Relaxed structures: amorphous SiO2/HfO2 with an oxide layer of 50% Ag and 50% C

Each slab has the added oxide between SiO2 below and HfO2 above. Learned potentials melted, quenched and relaxed it. DFT then relaxed only its middle, for up to 12 steps.

A slab (Ag4C4Hf24O106Si24), relaxed in r2SCAN:
162
Lattice="10.5 0 0 0 10.5 0 0 0 30" pbc="T T F"
O 3.106 8.949 5.41
O 0.48 10.253 5.439
O 5.95 8.423 5.562
O 4.925 0.256 5.891
O 8.492 9.428 5.998
O 8.967 1.576 6.14
Si 4.584 9.181 6.088
Si 1.683 9.349 6.133
O 7.892 6.78 6.237
Si 9.61 0.079 6.318
Si 7.364 8.308 6.406
O 0.907 7.991 6.527
O 6.48 2.259 6.654
O 8.209 4.13 6.83
O 10.202 5.732 6.949
Si 5.309 1.259 7.095
Si 8.014 2.541 7.062
Si 8.597 5.654 7.18
O 2.145 10.183 7.445
O 3.987 2.076 7.463
Si 0.682 6.831 7.605
O 4.511 8.769 7.682
O 10.131 0.107 7.875
O 2.105 6.207 7.977
O 7.072 8.589 7.989
Si 1.116 0.447 8.438
O 5.833 0.377 8.358
O 1.533 2.036 8.424
O 8.243 2.182 8.634
Si 5.747 9.278 8.628
Si 3.064 2.583 8.662
O 3.358 4.165 8.729
O 8.265 6.064 8.73
O 0.012 7.313 9.01
Si 2.675 5.5 9.296
O 1.047 10.297 9.891
O 3.606 6.709 10.033
O 3.421 1.673 10.053
O 5.495 8.677 10.056
Si 8.543 2.43 10.202
O 1.363 5.326 10.247
Si 8.227 5.612 10.279
O 8.379 4.011 10.435
Si 0.41 6.709 10.502
O 9.989 1.795 10.63
Si 4.165 8.076 10.79
O 6.866 6.177 10.953
O 3.353 9.495 11.017
O 9.474 6.231 11.104
Si 0.299 0.479 11.161
Si 3.12 0.605 11.288
O 7.509 1.725 11.262
O 1.164 7.674 11.501
O 7.482 8.608 11.927
O 9.825 9.958 11.917
O 1.647 0.882 11.987
Si 6.555 7.27 12.124
O 4.926 7.562 12.155
O 4.137 1.008 12.504
Si 8.604 9.377 12.817
Si 7.606 1.704 12.884
Ag 2.02 6.503 12.949
O 7.932 0.228 13.45
O 8.758 2.749 13.389
O 3.902 3.491 13.436
O 6.213 2.201 13.54
O 6.941 6.629 13.542
Si 4.638 1.957 13.675
O 9.091 8.364 13.986
O 1.252 2.576 14.366
C 3.803 4.366 14.391
O 9.838 5.085 14.434
O 2.997 5.301 14.384
O 5.597 9.358 14.54
Si 8.955 3.719 14.668
Hf 8.484 6.654 14.771
C 4.67 8.738 14.845
C 1.113 1.532 14.857
O 7.542 4.48 15.011
O 4.21 1.531 15.173
O 3.744 8.133 15.2
O 0.975 0.489 15.346
O 4.578 4.214 15.442
O 9.361 2.876 15.988
Ag 1.113 5.246 15.953
O 6.894 6.72 16.295
Hf 6.311 4.806 16.512
O 9.452 7.065 16.614
Hf 4.272 2.466 16.938
O 6.539 2.601 16.888
O 2.303 3.037 17.093
Ag 0.842 7.978 17.185
Hf 8.342 2.512 17.668
Ag 4.596 9.315 17.849
O 7.808 4.798 17.937
O 7.147 9.101 17.898
O 4.972 4.179 18.019
Hf 8.016 7.019 17.998
O 8.419 0.455 18.068
O 4.104 1.095 18.332
O 2.386 9.001 18.292
C 8.206 9.731 18.256
Si 1.543 3.543 18.441
O 10.381 3.456 18.539
O 1.953 5.132 18.591
O 9.136 8.958 18.788
O 6.216 6.504 19.105
O 9.284 6.426 19.529
O 7.955 2.968 19.6
O 2.177 2.736 19.709
Hf 6.062 4.173 19.753
Hf 9.325 4.491 20.067
Hf 3.688 1.565 20.208
Hf 2.31 8.957 20.198
O 5.288 2.529 20.4
Hf 2.414 5.779 20.41
O 1.098 7.322 20.4
O 3.792 7.533 20.458
Hf 9.626 8.105 20.73
Hf 5.806 7.287 20.804
O 4.353 5.043 20.861
O 7.571 8.33 20.907
O 0.479 9.682 20.921
O 3.848 10.178 20.875
O 0.632 4.765 20.975
O 7.511 5.046 20.985
O 2.37 1.004 22.571
O 5.871 1.004 22.575
O 9.371 1.005 22.575
O 2.372 6.256 22.58
O 5.871 6.252 22.578
O 9.374 6.256 22.577
O 2.374 3.728 22.77
O 5.873 3.725 22.771
O 9.374 3.729 22.775
O 2.374 8.977 22.773
O 5.874 8.975 22.769
O 9.373 8.977 22.771
Hf 0.624 4.844 23.062
Hf 4.124 4.842 23.06
Hf 7.624 4.841 23.059
Hf 0.622 10.092 23.056
Hf 4.125 10.09 23.055
Hf 7.625 10.091 23.058
Hf 2.373 2.253 24.157
Hf 5.873 2.253 24.161
Hf 9.373 2.253 24.161
Hf 2.372 7.506 24.165
Hf 5.873 7.504 24.161
Hf 9.373 7.505 24.162
O 0.623 0.958 24.528
O 4.123 0.958 24.526
O 7.624 0.957 24.532
O 0.622 6.21 24.536
O 4.125 6.208 24.533
O 7.624 6.209 24.531
O 0.626 3.399 24.585
O 4.123 3.399 24.585
O 7.622 3.399 24.587
O 7.622 8.65 24.586
O 0.623 8.652 24.584
O 4.124 8.651 24.585

A slab (Ag4C4Hf24O106Si24), relaxed in r2SCAN:
162
Lattice="10.5 0 0 0 10.5 0 0 0 30" pbc="T T F"
O 5.563 3.87 5.498
O 8.309 4.967 5.512
O 2.836 3.386 5.732
O 0.028 6.51 5.772
O 0.514 9.245 5.888
O 0.252 3.848 5.996
O 1.137 1.319 6.19
Si 7.028 4.199 6.2
Si 9.777 5.136 6.234
O 6.629 0.207 6.393
O 9.182 0.542 6.412
O 7.637 2.713 6.408
Si 4.324 3.213 6.374
O 4.456 1.588 6.503
Si 1.472 2.885 6.469
Si 0.607 7.782 6.602
O 4.326 9.26 6.552
Si 0.201 0.11 6.723
Si 5.103 0.162 6.944
Si 7.81 1.194 6.908
O 2.194 7.564 6.92
O 6.644 5.121 7.495
Si 3.623 8.075 7.491
O 4.559 6.758 7.704
O 4.365 4.037 7.797
O 9.522 5.233 7.821
O 10.154 7.907 7.925
O 1.792 2.909 8.06
Si 5.218 5.362 8.263
O 0.399 10.289 8.344
O 7.838 1.337 8.51
O 5.194 0.178 8.552
Si 8.257 5.386 8.836
O 3.38 8.829 8.916
O 10.022 2.679 9.203
Si 10.381 8.952 9.157
O 7.835 3.927 9.369
Si 8.459 2.444 9.506
Si 1.042 3.155 9.52
O 7.92 6.663 9.58
Si 4.621 9.608 9.62
O 5.344 5.229 9.822
O 1.274 4.734 9.966
O 9.12 9.282 10.138
O 5.659 8.49 10.207
O 1.092 8.595 10.169
O 4.042 10.491 10.809
O 8.007 1.903 10.925
O 1.381 2.327 10.902
Si 4.981 4.996 11.384
O 3.386 4.953 11.541
Si 1.801 5.232 11.461
Si 6.025 7.913 11.702
Si 8.881 9.083 11.747
Si 1.286 8.357 11.76
O 5.508 3.538 11.902
O 1.645 6.785 11.87
O 5.607 6.364 12.041
O 7.595 8.135 12.053
Si 3.964 10.015 12.345
Si 8.39 1.567 12.438
O 10.297 8.581 12.405
Si 0.893 2.7 12.466
O 0.968 4.34 12.52
O 2.456 9.306 12.463
O 8.535 10.46 12.536
O 9.809 2.308 12.705
O 5.083 8.867 12.674
O 8.288 4.985 12.792
O 4.461 0.937 13.056
Si 5.42 2.397 13.105
O 7.027 1.962 13.301
O 1.905 2.108 13.538
C 8.039 4.672 13.876
O 4.651 3.048 14.324
O 7.78 4.38 14.974
O 9.912 0.912 15.102
Hf 3.159 1.765 15.082
O 3.922 9.715 15.31
Ag 8.06 10.168 15.387
O 10.096 6.179 15.518
C 0.279 0.231 15.715
O 1.524 0.5 15.738
O 5.14 0.953 15.764
C 5.013 10.173 15.766
C 9.269 6.841 15.981
Ag 3.876 7.4 16.031
O 5.992 9.427 16.228
Ag 6.996 2.012 16.45
O 8.433 7.532 16.42
O 10.336 9.639 16.35
O 2.989 2.983 16.534
O 8.464 2.337 17.976
O 4.183 5.244 18.036
Ag 6.145 4.068 18.071
Hf 2.573 3.955 18.246
O 0.923 5.197 18.203
O 8.258 5.165 18.174
O 1.191 7.974 18.226
O 4.397 7.977 18.161
O 8.027 10.053 18.246
O 4.441 0.018 18.314
O 0.869 2.692 18.259
Hf 6.126 9.287 18.427
Hf 10.024 9.277 18.388
O 1.183 10.476 18.412
Hf 9.739 3.813 18.65
Hf 2.787 9.15 18.772
O 6.519 7.602 19.353
O 9.576 7.616 19.506
O 6.276 2.284 19.57
O 2.989 2.473 19.596
Hf 8.063 1.228 19.654
Hf 4.492 6.394 19.666
Hf 1.016 6.536 19.725
Hf 1.053 1.39 19.792
Hf 7.991 6.29 19.773
Hf 4.601 1.307 19.857
O 2.814 7.678 20.129
O 9.826 10.416 20.134
O 9.696 2.444 20.163
O 2.723 5.163 20.17
O 6.249 10.312 20.203
O 9.816 5.152 20.281
O 6.194 5.266 20.288
O 2.796 10.476 20.321
O 1.014 1.073 21.887
O 4.519 1.07 21.887
O 8.018 1.074 21.888
O 1.023 6.323 21.901
O 4.522 6.322 21.901
O 8.025 6.327 21.907
O 1.018 3.796 22.092
O 4.521 3.795 22.089
O 8.021 3.8 22.096
O 1.023 9.043 22.084
O 4.521 9.041 22.085
O 8.022 9.046 22.093
Hf 2.771 4.911 22.381
Hf 6.27 4.914 22.386
Hf 9.771 4.914 22.388
Hf 2.772 10.16 22.367
Hf 6.27 10.159 22.371
Hf 9.773 10.162 22.369
Hf 1.018 2.321 23.475
Hf 4.519 2.321 23.474
Hf 8.018 2.321 23.477
Hf 1.024 7.577 23.483
Hf 4.522 7.575 23.483
Hf 8.024 7.578 23.489
O 2.769 1.028 23.839
O 6.267 1.027 23.844
O 9.766 1.026 23.844
O 2.769 3.469 23.905
O 6.267 3.468 23.908
O 9.768 3.468 23.91
O 2.774 6.28 23.856
O 6.272 6.28 23.861
O 9.779 6.281 23.864
O 2.772 8.725 23.903
O 6.27 8.723 23.905
O 9.776 8.724 23.903

A slab (Ag4C4Hf24O106Si24), relaxed in r2SCAN:
162
Lattice="10.5 0 0 0 10.5 0 0 0 29" pbc="T T F"
O 8.124 0.929 5.006
O 7.974 6.078 5.15
O 9.106 3.44 5.206
O 7.489 8.835 5.223
O 5.513 0.102 5.319
O 0.269 1.223 5.278
Si 9.298 1.867 5.644
Si 7.098 10.354 5.668
O 2.879 0.58 5.818
O 4.642 2.486 5.911
Si 8.251 4.642 5.928
O 5.643 7.14 5.943
Si 7.268 7.373 5.903
O 6.774 4.021 6.128
O 1.047 9.253 6.082
Si 1.318 0.357 6.198
Si 4.408 0.924 6.202
O 4.247 4.987 6.165
O 2.831 7.26 6.262
Si 5.257 3.793 6.597
Si 4.265 6.544 6.585
Si 1.547 7.996 6.989
O 7.22 0.104 7.279
O 9.171 1.807 7.264
O 9.016 5.047 7.317
O 0.276 7.023 7.271
O 8.074 7.434 7.337
O 1.049 0.831 7.735
O 4.71 0.629 7.792
Si 9.333 6.546 7.891
O 5.75 8.758 8.096
O 5.366 3.629 8.21
O 4.401 6.579 8.207
Si 6.03 10.327 8.333
Si 10.263 1.562 8.416
O 2.059 8.61 8.396
O 2.837 3.448 8.769
O 0.183 3.063 8.861
Si 5.133 7.684 9.106
Si 4.32 3.546 9.421
O 9.389 6.627 9.511
O 9.741 0.659 9.661
Si 1.492 3.493 9.675
O 6.412 0.081 9.874
Si 2.546 8.769 9.916
O 6.268 7.046 10.034
O 4.132 8.52 10.055
O 1.365 4.99 10.233
O 4.552 2.259 10.38
O 4.431 4.838 10.404
O 2.241 10.256 10.44
O 1.911 7.575 10.773
O 1.625 2.403 10.853
O 9.739 8.794 10.934
Si 9.444 7.197 11.039
Si 9.653 10.409 11.111
Si 1.588 6.12 11.365
Si 1.853 0.935 11.487
Si 6.64 10.394 11.479
Si 6.487 7.267 11.622
O 8.207 0.222 11.781
O 8.055 6.904 11.838
O 0.072 6.398 11.93
O 0.39 0.451 12.043
Si 4.51 2.022 11.99
Si 4.345 5.059 12.014
O 6.295 8.862 11.964
O 5.748 0.998 12.284
O 2.819 5.609 12.324
O 3.143 1.232 12.443
O 5.479 6.205 12.386
O 4.602 3.547 12.652
O 9.362 3.796 13.038
C 9.088 4.73 13.653
O 8.781 5.672 14.275
O 6.781 1.769 14.992
C 7.266 0.721 15.15
O 0.188 1.21 15.112
O 2.527 7.716 15.135
O 7.748 10.173 15.298
O 2.858 9.899 15.424
C 2.142 8.891 15.601
O 4.216 5.365 15.728
C 0.856 1.763 15.863
Ag 6.103 4.175 15.868
O 0.632 5.441 15.895
Ag 5.75 6.846 16.197
Hf 2.496 6.064 16.336
O 1.024 8.905 16.268
O 1.521 2.379 16.61
O 8.28 4.09 16.562
Hf 9.33 5.824 16.597
O 7.822 7.296 16.617
Ag 4.517 9.422 17.007
O 2.483 7.28 17.911
Ag 4.431 3.361 18.046
O 9.931 7.282 18.047
O 2.562 4.785 18.11
O 6.45 9.633 18.086
Hf 8.106 8.502 18.222
O 9.669 9.842 18.221
O 2.561 10.005 18.209
O 6.403 4.558 18.385
O 9.811 4.834 18.361
Hf 1.047 8.733 18.404
Hf 8.127 3.507 18.59
O 9.942 2.272 18.681
Hf 1.061 3.528 18.712
O 4.67 1.453 19.061
O 7.627 1.722 19.389
O 4.669 7.059 19.412
O 7.882 7.083 19.638
Hf 6.158 0.309 19.721
O 1.989 2.226 19.682
Hf 2.921 6.144 19.724
Hf 2.981 0.532 19.796
Hf 9.581 0.602 19.786
Hf 6.119 5.834 19.874
Hf 9.848 6.184 19.909
O 1.085 7.289 20.017
O 0.895 10.06 20.205
O 8.146 4.589 20.324
O 0.936 4.71 20.312
O 8.036 9.807 20.273
O 4.415 4.724 20.36
O 4.523 9.797 20.405
O 2.751 0.575 21.954
O 6.251 0.575 21.956
O 9.751 0.568 21.958
O 2.751 5.826 21.959
O 6.25 5.827 21.962
O 9.755 5.817 21.962
O 6.255 3.301 22.15
O 9.751 8.541 22.143
O 2.752 3.3 22.155
O 9.753 3.292 22.152
O 2.752 8.548 22.157
O 6.251 8.548 22.155
Hf 1.002 4.413 22.444
Hf 4.503 4.417 22.44
Hf 8.005 4.415 22.443
Hf 1 9.662 22.436
Hf 4.501 9.665 22.442
Hf 8.002 9.664 22.437
Hf 2.75 1.827 23.54
Hf 6.252 1.831 23.539
Hf 9.751 1.824 23.543
Hf 2.751 7.077 23.546
Hf 6.251 7.08 23.546
Hf 9.752 7.079 23.541
O 1 0.532 23.908
O 4.499 0.537 23.911
O 8 0.534 23.91
O 1.004 5.784 23.916
O 4.5 5.786 23.914
O 8.002 5.786 23.915
O 0.999 2.974 23.972
O 4.504 2.977 23.965
O 8.002 2.976 23.969
O 0.996 8.226 23.967
O 4.502 8.228 23.974
O 8.005 8.229 23.966

A slab (Ag4C4Hf24O106Si24), relaxed in r2SCAN:
162
Lattice="10.5 0 0 0 10.5 0 0 0 30" pbc="T T F"
O 7.371 4.934 5.527
O 4.651 5.591 5.499
O 2.756 3.813 5.735
O 6.246 7.569 5.713
O 1.428 1.684 5.774
O 9.384 2.866 5.768
O 9.777 0.232 6.038
Si 6.162 5.963 6.016
O 4.251 1.66 6.2
Si 10.389 1.69 6.342
Si 3.29 5.213 6.317
O 2.093 6.323 6.329
O 6.211 10.37 6.339
Si 2.782 2.344 6.423
O 6.855 2.518 6.378
Si 8.045 3.649 6.355
O 8.3 8.687 6.487
O 0.492 8.458 6.677
Si 6.706 8.83 6.659
Si 5.757 1.38 6.814
Si 9.676 9.382 6.922
Si 1.117 7.121 7.368
O 6.214 5.723 7.621
O 8.59 4.231 7.795
O 3.717 4.89 7.847
O 10.267 6.33 7.854
O 10.495 1.789 7.974
O 2.528 2.356 8.041
O 6.161 8.542 8.156
O 5.701 1.542 8.427
O 9.468 9.701 8.493
Si 9.78 4.975 8.62
O 2.06 7.514 8.639
O 0.676 4.146 8.659
Si 5.046 5.304 8.653
Si 1.121 2.605 8.815
O 3.846 9.146 9.346
Si 5.193 8.215 9.384
O 5.511 3.999 9.518
O 4.771 6.641 9.515
Si 5.511 2.386 9.782
Si 2.356 8.624 9.805
O 1.108 9.681 9.895
O 9.359 5.436 10.076
Si 9.967 9.738 10.056
O 1.264 2.264 10.373
O 4.153 1.944 10.539
O 6.132 8.521 10.631
O 9.425 0.621 10.785
O 6.692 1.887 10.798
O 9.449 8.48 10.992
O 2.578 8.136 11.341
O 9.011 3.361 11.43
Si 9.717 4.823 11.513
Si 9.271 1.803 11.91
Si 1.285 2.8 11.906
O 0.793 4.391 11.884
Si 3.868 1.576 12.097
O 3.412 0.038 12.189
Si 6.185 8.668 12.221
Si 6.601 1.283 12.319
Si 9.082 7.735 12.432
O 9.365 6.084 12.457
O 6.514 10.207 12.48
O 2.721 2.62 12.573
Si 3.242 8.957 12.614
O 0.19 1.907 12.697
O 7.461 7.807 12.737
O 4.739 8.32 12.848
O 8.058 1.588 12.96
O 5.228 1.877 12.951
O 9.896 8.383 13.637
Ag 1.329 5.49 13.819
O 2.327 8.841 13.891
O 6.143 4.853 14.551
C 7.052 5.42 14.993
O 1.439 3.507 15.201
Hf 0.808 8.44 15.164
O 7.984 5.961 15.431
Ag 7.807 8.707 15.405
C 9.456 1.99 15.635
O 8.684 2.845 15.558
O 1.276 6.662 15.586
O 10.211 1.101 15.697
O 5.349 7.495 15.688
Ag 3.447 6.408 15.813
O 5.817 9.657 15.794
C 5.093 8.648 16.131
C 1.506 3.885 16.364
O 9.695 8.757 16.5
O 1.578 9.654 16.651
O 4.084 8.826 16.938
O 2.652 4.153 16.959
O 0.413 4.054 17.098
Ag 6.643 0.442 17.422
Hf 10.327 10.016 17.837
O 8.773 0.926 18.02
Hf 2.91 9.933 18.189
O 4.51 0.682 18.363
O 1.416 1.001 18.41
O 4.733 6.157 18.454
O 1.571 6.262 18.58
Hf 3.286 4.859 18.783
Hf 0.038 4.964 18.834
O 8.538 5.682 18.854
O 1.085 9.04 19.125
O 4.381 3.455 19.534
O 9.004 9.284 19.498
O 6.986 2.623 19.578
O 1.607 3.881 19.642
O 6.593 8.264 19.584
O 3.458 8.567 19.719
Hf 8.354 0.878 19.911
O 9.616 3.46 19.932
Hf 4.978 1.674 19.984
Hf 4.98 7.268 20.013
Hf 8.311 7.497 20.028
Hf 1.343 1.974 20.113
Hf 7.841 4.243 20.147
Hf 1.653 7.482 20.146
O 3.08 1.017 20.623
O 3.197 6.079 20.636
O 10.275 6.425 20.557
O 6.553 0.457 20.69
O 10.218 0.882 20.668
O 6.724 5.914 20.698
O 1.402 2.087 22.272
O 4.897 2.086 22.266
O 8.406 2.089 22.264
O 1.403 7.336 22.268
O 4.9 7.337 22.268
O 8.403 7.339 22.266
O 1.401 4.814 22.462
O 4.898 4.815 22.457
O 8.399 4.817 22.459
O 1.403 10.062 22.46
O 4.899 10.065 22.464
O 8.402 10.069 22.46
Hf 3.15 0.683 22.757
Hf 6.65 0.682 22.751
Hf 10.154 0.685 22.753
Hf 3.149 5.934 22.753
Hf 6.649 5.934 22.752
Hf 10.15 5.933 22.752
Hf 4.898 3.348 23.847
Hf 8.4 3.347 23.847
Hf 8.402 8.6 23.848
Hf 1.4 3.349 23.854
Hf 1.401 8.598 23.851
Hf 4.9 8.597 23.852
O 3.151 2.06 24.226
O 6.651 2.058 24.217
O 10.151 2.059 24.223
O 3.15 7.309 24.224
O 6.652 7.309 24.22
O 10.151 7.31 24.22
O 3.15 4.501 24.279
O 6.647 4.498 24.273
O 10.148 4.5 24.277
O 6.651 9.75 24.277
O 3.149 9.75 24.284
O 10.151 9.752 24.278

A slab (Ag4C4Hf24O106Si24), relaxed in r2SCAN:
162
Lattice="10.5 0 0 0 10.5 0 0 0 30" pbc="T T F"
O 0.847 8.879 5.4
O 0.932 1.259 5.615
O 0.265 6.257 5.727
O 2.784 7.264 5.742
Si 1.23 7.497 6.17
O 1.045 3.868 6.321
Si 0.783 10.255 6.251
O 8.918 4.305 6.389
O 5.348 8.243 6.352
O 4.71 5.647 6.48
Si 10.377 4.962 6.634
Si 4.135 7.156 6.599
Si 1.398 2.364 6.745
O 9.794 10.191 6.847
O 8.168 1.87 6.971
O 2.973 2.084 7.046
O 4.761 0.127 7.136
O 6.418 3.913 7.167
Si 7.937 3.423 7.344
O 2.071 10.156 7.269
Si 5.804 9.42 7.42
O 7.31 9.97 7.352
Si 8.584 0.428 7.594
Si 3.33 0.616 7.676
Si 5.347 4.935 7.795
O 1.03 7.616 7.8
O 0.608 2.029 8.126
O 10.328 5.417 8.196
O 3.703 7.353 8.158
O 4.253 4.157 8.705
O 5.888 6.121 8.818
O 8.192 3.64 8.917
O 5.713 8.797 8.924
Si 0.256 6.779 8.964
O 9.165 0.664 9.116
Si 4.938 7.411 9.214
O 3.46 0.611 9.283
O 9.538 7.736 9.442
Si 10.465 1.506 9.522
O 2.37 2.781 10.128
Si 3.672 3.751 10.149
O 1.295 6.509 10.171
O 1.022 0.585 10.354
Si 2.508 1.187 10.444
O 10.04 2.705 10.494
Si 8.672 3.563 10.466
O 4.849 2.836 10.762
O 7.386 7.224 10.833
O 4.833 7.343 10.847
Si 8.782 8.021 10.843
O 5.98 0.408 11.09
O 3.19 4.979 11.095
O 9.06 5.014 11.066
O 8.406 9.567 11.185
O 7.596 2.839 11.44
Si 1.969 5.951 11.529
Si 4.891 1.484 11.656
O 3.372 0.903 11.785
Si 6.138 7.352 11.855
O 9.726 7.388 12.001
Si 7.116 10.142 11.993
Si 9.729 5.793 12.335
O 0.788 5.307 12.445
O 2.716 7.119 12.409
O 6.332 8.821 12.596
Si 7.08 2.35 12.918
O 6.263 6.123 12.913
O 7.668 0.787 13.056
O 5.476 1.99 13.063
O 8.825 5.588 13.642
C 2.566 7.739 13.579
O 7.14 3.665 13.824
O 2.424 2.87 14.027
Si 7.246 5.281 13.958
O 3.648 8.277 14.016
O 1.458 7.766 14.124
C 2.944 3.839 14.406
O 3.454 4.82 14.756
O 8.963 2.244 15.196
O 6.866 5.613 15.458
O 6.709 8.491 15.492
Ag 0.537 9.075 15.494
Hf 4.802 8.91 15.606
Ag 8.157 10.325 15.631
O 3.513 0.19 15.827
Ag 1.483 1.268 16.014
O 5.643 0.301 16.208
C 4.526 0.972 16.155
C 9.325 2.918 16.156
O 4.412 2.19 16.367
O 0.07 3.086 16.544
Ag 6.333 3.248 16.677
O 4.621 7.375 16.743
O 10.103 10.444 16.722
Hf 7.063 7.024 16.864
O 8.509 3.504 17.03
O 8.959 7.029 17.24
O 6.191 5.712 18.358
O 6.438 8.383 18.435
Hf 10.015 3.415 18.634
Hf 10.236 0.086 18.677
O 0.963 1.845 18.653
O 0.389 5.319 18.74
O 0.915 8.783 18.662
Hf 4.613 7.295 18.787
O 3.728 8.98 18.878
Hf 9.942 7.307 18.954
O 8.865 1.567 19.09
O 8.918 9.158 19.251
O 8.342 3.937 19.721
O 2.978 6.73 19.83
O 2.86 3.661 20.055
Hf 6.952 5.309 20.146
O 8.294 6.856 20.104
Hf 7.236 8.736 20.199
Hf 2.243 8.916 20.191
Hf 1.719 5.246 20.303
O 2.98 0.243 20.434
Hf 1.983 1.896 20.396
Hf 7.561 2.054 20.528
O 6.738 0.202 20.553
O 5.714 7.126 20.62
O 0.453 0.128 20.658
O 0.347 3.504 20.655
O 6.061 3.487 20.665
O 0.57 7.107 20.702
O 3.889 1.854 22.233
O 9.136 1.852 22.23
O 3.884 5.345 22.235
O 9.133 5.345 22.237
O 3.887 8.844 22.237
O 9.136 8.842 22.235
O 1.162 1.848 22.43
O 6.413 1.847 22.425
O 1.159 5.347 22.439
O 6.41 5.346 22.433
O 1.161 8.845 22.433
O 6.411 8.845 22.43
Hf 0.05 0.097 22.717
Hf 5.299 0.097 22.719
Hf 0.046 3.596 22.722
Hf 5.296 3.596 22.718
Hf 0.047 7.096 22.725
Hf 5.296 7.094 22.72
Hf 2.634 1.847 23.817
Hf 7.883 1.847 23.814
Hf 2.633 5.345 23.822
Hf 7.881 5.345 23.82
Hf 2.632 8.845 23.821
Hf 7.882 8.845 23.818
O 1.486 0.097 24.244
O 3.927 0.098 24.189
O 6.736 0.098 24.243
O 9.175 0.099 24.184
O 1.484 3.595 24.249
O 3.925 3.596 24.192
O 6.734 3.595 24.243
O 9.175 3.595 24.194
O 3.924 7.095 24.19
O 6.733 7.097 24.246
O 9.174 7.096 24.195
O 1.484 7.098 24.253
